Relaxed structures from a DFT study of these cases:
- MoCl5 adsorbed on a full inhibitor layer of 1-octanethiol (bound by OctSH + OH* → C8H17S* + H2O; 4.5 per nm²) on amorphous Al2O3 with 7.2 OH per nm²
- the reaction [C8H17S]* + MoCl5 → Cl* + [C8H17S]MoCl4 at a full inhibitor layer of 1-octanethiol (bound by OctSH + OH* → C8H17S* + H2O; 4.5 per nm²) on amorphous Al2O3 with 7.2 OH per nm²
- the reaction O-H* + MoCl5 → O-MoCl4* + HCl at a full inhibitor layer of 1-octanethiol (bound by OctSH + OH* → C8H17S* + H2O; 4.5 per nm²) on amorphous Al2O3 with 7.2 OH per nm²
- the reaction MoCl5 → MoCl4* + Cl* at a full inhibitor layer of 1-octanethiol (bound by OctSH + OH* → C8H17S* + H2O; 4.5 per nm²) on amorphous Al2O3 with 7.2 OH per nm²
- MoCl5 adsorbed on a full inhibitor layer of 1-octanethiol (bound by OctSH + OH* → C8H17S* + H2O; 4.5 per nm²), less one molecule per cell, on amorphous Al2O3 with 7.2 OH per nm²
- the reaction [C8H17S]* + MoCl5 → Cl* + [C8H17S]MoCl4 at a full inhibitor layer of 1-octanethiol (bound by OctSH + OH* → C8H17S* + H2O; 4.5 per nm²), less one molecule per cell, on amorphous Al2O3 with 7.2 OH per nm²
- the reaction MoCl5 → MoCl4* + Cl* at a full inhibitor layer of 1-octanethiol (bound by OctSH + OH* → C8H17S* + H2O; 4.5 per nm²), less one molecule per cell, on amorphous Al2O3 with 7.2 OH per nm²
- the reaction O-H* + MoCl5 → O-MoCl4* + HCl at a full inhibitor layer of 1-octanethiol (bound by OctSH + OH* → C8H17S* + H2O; 4.5 per nm²), less one molecule per cell, on amorphous Al2O3 with 7.2 OH per nm²

They can include metastable forms and reference structures, such as a clean host or a free molecule. Learned potentials proposed many of the starting structures, and made any amorphous part.

A slab (Al36C32Cl5H78MoO57S4, net moment 1 μB), relaxed in r2SCAN+rVV10 with the first 52 atoms held:
213
Lattice="10.3634 0 0 -0.0736 10.699 0 0 0 35" pbc="T T F"
H 0.559 4.656 6
H 9.607 0.713 6.199
H 5.632 10.403 6.731
O 0.467 5.129 6.829
O 9.748 10.666 6.761
H 9.216 6.821 7.071
O 5.081 10.394 7.52
H 5.85 3.325 7.611
H 1.074 0.032 7.696
O 8.667 6.339 7.703
O 9.895 2.857 7.856
O 7.309 9.059 7.923
O 7.394 1.112 8.008
O 5.21 2.731 8.013
O 2.407 3.369 8.13
Al 9.449 4.684 8.081
Al 1.776 5.05 8.104
O 2.843 6.349 8.106
Al 8.641 10.293 8.097
O 1.708 0.529 8.281
Al 1.059 2.227 8.485
Al 5.694 1.061 8.626
O 7.882 4.029 8.639
O 9.609 8.793 8.656
Al 8.473 2.212 8.85
Al 5.698 9.097 8.78
Al 8.071 7.672 8.858
O 3.776 9.044 9.201
Al 3.864 3.176 9.336
O 0.419 4.942 9.326
O 9.387 0.712 9.424
Al 3.141 7.388 9.432
O 4.031 1.361 9.509
O 6.329 7.542 9.528
Al 2.936 10.63 9.5
O 5.972 10.427 9.972
Al 6.879 4.149 10.114
O 0.801 2.328 10.245
O 5.134 4.168 10.174
Al 10.305 8.272 10.16
O 1.593 7.613 10.329
O 9.011 7.104 10.36
O 7.605 2.534 10.503
O 2.728 4.054 10.619
Al 0.226 0.58 10.739
O 4.096 6.629 10.674
Al 0.954 4.024 10.781
O 1.936 10.629 10.955
O 7.274 5.504 11.122
Al 5.875 6.843 11.183
O 9.971 9.604 11.252
Al 4.009 4.947 11.604
Al 8.878 5.937 11.705
Al 5.896 10.107 11.654
O 10.056 4.583 11.912
Al 8.039 1.86 12.094
Al 2.009 7.244 12.052
O 9.725 1.279 12.195
O 6.416 8.464 12.226
O 6.884 0.594 12.569
O 2.484 5.621 12.57
O 5.232 6.007 12.64
O 4.438 10.543 12.627
O 0.354 7.474 12.702
Al 2.574 10.458 12.673
O 4.485 3.627 12.824
Al 10.141 9.158 12.901
O 2.781 8.551 12.989
O 7.632 3.173 13.162
O 2.343 1.489 13.294
O 8.654 5.994 13.488
O 0.93 10.269 13.522
Al 0.409 1.277 13.69
Al 6.046 3.457 13.795
Al 9.63 4.411 13.797
Al 3.569 2.549 13.868
Al 7.142 8.497 13.929
Al 5.639 0.366 14.005
O 8.895 8.643 13.99
O 0.134 2.938 14.183
Al 2.255 5.298 14.299
Al 5.175 6.199 14.357
Al 9.95 7.027 14.442
O 5.186 1.981 14.492
O 0.581 5.53 14.543
Al 2.743 8.21 14.747
O 3.454 6.564 14.841
O 6.801 10.046 14.811
O 6.498 7.204 14.906
O 9.51 0.888 15.01
O 2.798 3.741 14.971
O 6.037 4.77 14.956
O 1.037 8.043 15.302
O 8.684 4.194 15.392
Al 7.595 5.629 15.533
S 3.772 10.05 15.48
Al 9.468 2.619 15.735
H 2.164 3.395 15.697
Al 8.227 10.59 15.8
O 8.955 6.785 15.945
H 0.694 8.669 15.957
H 8.774 7.643 16.392
O 8.856 9.302 16.794
S 7.549 1.681 17.044
S 0.86 2.724 17.184
H 4.744 0.561 17.253
C 4.148 10.299 17.255
H 4.853 9.522 17.554
H 2.226 0.276 17.705
H 1.006 5.095 17.653
Cl 4.147 6.855 17.733
H 8.517 9.222 17.694
Cl 7.078 5.399 17.849
C 0.499 4.258 18.141
H 9.789 4.455 18.084
C 2.929 10.35 18.157
H 2.518 9.342 18.291
C 8.238 1.424 18.737
H 9.241 1.857 18.741
H 8.344 0.352 18.91
H 3.837 1.241 19.329
S 6.747 8.457 19.276
C 3.402 0.248 19.504
H 7.021 3.047 19.455
H 2.028 3.917 19.609
C 0.951 4.111 19.582
Mo 5.533 6.492 19.564
C 7.355 2.064 19.792
Cl 4.59 4.341 19.839
H 6.442 1.472 19.929
H 4.116 10.328 19.95
H 1.44 0.962 19.971
H 0.466 3.235 20.027
H 1.11 6.225 19.952
C 0.627 5.349 20.405
H 9.908 5.536 20.368
C 2.235 0.399 20.475
H 1.747 10.109 20.714
H 9.046 9.857 20.815
H 6.638 10.242 20.829
C 6.985 9.207 20.918
H 8.837 3.035 20.989
Cl 4.034 7.448 20.986
C 8.116 2.217 21.106
Cl 7.095 5.842 21.158
H 8.714 1.319 21.312
H 8.848 8.172 21.282
C 8.428 9.173 21.407
H 3.14 2.058 21.509
H 6.33 8.693 21.621
C 2.639 1.115 21.763
H 2.164 5.137 21.887
C 1.073 5.232 21.858
H 6.493 3.283 22.029
H 4.356 10.651 22.107
H 0.943 7.346 22.186
H 1.74 1.394 22.327
C 7.224 2.514 22.302
H 0.668 4.309 22.294
H 6.642 1.619 22.561
C 3.541 0.278 22.663
C 0.614 6.425 22.687
H 9.88 6.449 22.678
H 10.26 0.127 22.943
C 8.444 9.569 22.882
H 2.937 10.056 22.941
H 7.783 10.432 23.032
H 8.593 3.88 23.222
H 0.171 9.125 23.186
C 9.818 9.916 23.433
C 8.03 2.981 23.506
H 8.007 8.749 23.466
H 4.556 1.897 23.648
H 3.196 6.033 23.735
H 8.783 2.222 23.762
H 2.785 7.733 23.785
C 3.995 0.998 23.925
C 1.11 6.439 24.131
C 2.592 6.769 24.274
H 5.684 10.488 24.308
H 3.118 1.348 24.479
H 6.419 4.031 24.462
H 0.903 5.467 24.598
C 7.183 3.289 24.731
H 0.535 7.176 24.705
C 4.843 0.104 24.82
C 9.789 10.119 24.942
H 6.637 2.388 25.035
H 1.069 0.873 25.071
H 4.222 9.897 25.095
H 9.077 0.143 25.198
H 1.553 9.914 25.187
H 9.5 9.177 25.425
C 0.754 10.596 25.508
H 8.544 4.705 25.599
H 5.134 0.608 25.744
C 3.042 6.837 25.727
H 4.103 7.082 25.809
C 7.997 3.807 25.909
H 8.76 3.064 26.172
H 2.88 5.882 26.234
H 2.48 7.599 26.276
H 6.387 4.877 26.888
C 0.839 0.009 27.026
C 7.139 4.12 27.126
H 2.428 1.48 27.16
H 0.038 0.686 27.343
H 2.907 10.512 27.294
H 6.608 3.228 27.469
H 0.526 9.73 27.459
C 2.175 0.498 27.568
H 7.736 4.494 27.959
H 2.164 0.582 28.656

A slab (Al36C24ClH61O57S3), relaxed in r2SCAN+rVV10 with the first 52 atoms held:
182
Lattice="10.3634 0 0 -0.0736 10.699 0 0 0 35" pbc="T T F"
H 0.559 4.656 6
H 9.607 0.713 6.199
H 5.632 10.403 6.731
O 0.467 5.129 6.829
O 9.748 10.666 6.761
H 9.216 6.821 7.071
O 5.081 10.394 7.52
H 5.85 3.325 7.611
H 1.074 0.032 7.696
O 8.667 6.339 7.703
O 9.895 2.857 7.856
O 7.309 9.059 7.923
O 7.394 1.112 8.008
O 5.21 2.731 8.013
O 2.407 3.369 8.13
Al 9.449 4.684 8.081
Al 1.776 5.05 8.104
O 2.843 6.349 8.106
Al 8.641 10.293 8.097
O 1.708 0.529 8.281
Al 1.059 2.227 8.485
Al 5.694 1.061 8.626
O 7.882 4.029 8.639
O 9.609 8.793 8.656
Al 8.473 2.212 8.85
Al 5.698 9.097 8.78
Al 8.071 7.672 8.858
O 3.776 9.044 9.201
Al 3.864 3.176 9.336
O 0.419 4.942 9.326
O 9.387 0.712 9.424
Al 3.141 7.388 9.432
O 4.031 1.361 9.509
O 6.329 7.542 9.528
Al 2.936 10.63 9.5
O 5.972 10.427 9.972
Al 6.879 4.149 10.114
O 0.801 2.328 10.245
O 5.134 4.168 10.174
Al 10.305 8.272 10.16
O 1.593 7.613 10.329
O 9.011 7.104 10.36
O 7.605 2.534 10.503
O 2.728 4.054 10.619
Al 0.226 0.58 10.739
O 4.096 6.629 10.674
Al 0.954 4.024 10.781
O 1.936 10.629 10.955
O 7.274 5.504 11.122
Al 5.875 6.843 11.183
O 9.971 9.604 11.252
Al 4.009 4.947 11.604
Al 8.886 5.929 11.691
Al 5.901 10.109 11.655
O 10.051 4.566 11.903
Al 8.05 1.865 12.093
Al 2.004 7.241 12.051
O 9.732 1.274 12.204
O 6.42 8.466 12.219
O 6.887 0.604 12.568
O 2.49 5.625 12.583
O 5.224 6.007 12.641
O 4.44 10.54 12.64
O 0.357 7.48 12.703
Al 2.574 10.451 12.667
O 4.502 3.616 12.812
Al 10.14 9.155 12.905
O 2.787 8.544 12.985
O 7.666 3.184 13.171
O 2.354 1.475 13.316
O 8.666 6.01 13.451
O 0.935 10.265 13.531
Al 0.413 1.28 13.706
Al 6.065 3.462 13.791
Al 9.562 4.404 13.801
Al 3.59 2.543 13.857
Al 7.138 8.475 13.927
Al 5.65 0.362 14.005
O 8.895 8.658 14.012
O 0.103 2.942 14.194
Al 2.238 5.291 14.306
Al 5.183 6.191 14.361
Al 9.919 7.008 14.439
O 5.201 1.978 14.489
O 0.562 5.517 14.544
Al 2.744 8.188 14.734
O 6.807 10.042 14.808
O 3.452 6.541 14.895
O 6.459 7.228 14.914
O 9.524 0.884 15.037
O 2.785 3.721 14.954
O 6.025 4.757 14.959
O 1.037 8.025 15.299
O 8.659 4.19 15.433
S 3.806 9.977 15.546
H 2.144 3.323 15.637
Al 7.53 5.583 15.746
Al 9.455 2.62 15.75
Al 8.241 10.559 15.786
O 8.935 6.765 15.949
H 0.691 8.698 15.903
H 8.759 7.598 16.435
O 8.867 9.299 16.821
H 0.713 5.098 16.98
S 7.529 1.636 17.051
S 0.861 2.683 17.2
H 5.453 10.26 17.198
C 4.432 9.879 17.27
H 4.487 8.831 17.568
H 3.308 0.922 17.676
C 0.877 4.416 17.818
Cl 6.763 5.697 17.788
H 8.75 9.388 17.768
H 3.033 4.543 17.855
C 3.674 0.04 18.21
H 2.208 6.839 18.32
H 0.034 4.542 18.5
C 2.186 4.693 18.536
H 2.709 10.189 18.533
H 9.31 1.095 18.603
C 8.28 1.434 18.725
H 8.441 3.57 18.717
H 5.266 1.191 19.042
C 2.246 6.095 19.128
H 7.706 0.67 19.256
H 2.313 3.959 19.341
H 4.38 6.137 19.343
C 4.49 0.508 19.41
C 8.249 2.777 19.445
H 1.354 6.269 19.744
H 7.239 2.975 19.821
H 3.584 8.446 19.794
H 2.881 1.831 19.924
H 6.121 8.3 19.898
H 4.937 10.36 19.87
C 3.499 6.31 19.968
H 10.267 2.651 20.143
C 3.631 1.228 20.448
H 9.326 5.028 20.37
H 6.244 6.69 20.549
C 9.28 2.886 20.562
C 3.56 7.697 20.595
H 4.902 2.927 20.783
H 3.53 5.551 20.762
C 6.108 7.735 20.84
H 3.072 0.487 21.034
C 9.318 4.283 21.176
H 2.632 7.879 21.151
H 8.231 8.02 21.223
H 9.089 2.14 21.343
C 4.44 2.127 21.378
H 6.224 0.916 21.458
H 1.077 4.319 21.501
C 4.754 7.92 21.519
H 8.396 4.471 21.738
C 7.27 8.172 21.721
H 0.195 6.648 21.834
H 4.698 8.933 21.935
H 7.189 9.23 21.986
H 3.764 2.624 22.084
C 0.162 4.511 22.077
C 5.525 1.393 22.156
H 4.685 7.237 22.376
H 6.774 3.102 22.5
H 5.072 0.578 22.735
C 0.223 5.919 22.654
H 7.291 7.603 22.654
H 0.158 3.779 22.893
H 2.356 5.975 22.897
C 6.316 2.3 23.09
H 8.09 1.054 23.191
H 9.688 6.11 23.254
H 1.517 8.327 23.251
C 1.463 6.173 23.502
H 5.629 2.79 23.788
C 7.39 1.551 23.867
C 1.522 7.589 24.058
H 1.488 5.451 24.327
H 6.946 0.778 24.5
H 7.966 2.218 24.51
H 0.66 7.796 24.696
H 2.424 7.752 24.651

A molecule (C8Cl4H17MoS, net moment 1 μB), relaxed in r2SCAN+rVV10:
31
C8Cl4H17MoS
C 1.379 2.996 2.372
C 1.692 1.612 1.82
C 1.072 0.498 2.657
C 1.454 -0.912 2.207
C 1.119 -1.239 0.752
C -0.359 -1.092 0.411
C -0.654 -1.465 -1.038
C -2.131 -1.297 -1.359
S -2.517 -1.671 -3.102
H 0.301 3.166 2.408
H 1.819 3.783 1.758
H 1.763 3.108 3.388
H 1.334 1.546 0.788
H 2.778 1.466 1.775
H -0.017 0.612 2.654
H 1.38 0.626 3.7
H 0.957 -1.64 2.859
H 2.529 -1.053 2.356
H 1.433 -2.267 0.54
H 1.704 -0.601 0.082
H -0.957 -1.716 1.088
H -0.681 -0.058 0.578
H -0.067 -0.826 -1.703
H -0.349 -2.497 -1.234
H -2.482 -0.291 -1.134
H -2.74 -2.015 -0.803
Mo -2.026 -0.015 -4.525
Cl -2.652 -1.481 -6.202
Cl -1.419 1.451 -2.824
Cl 0.108 -0.051 -5.246
Cl -3.771 1.323 -5.022
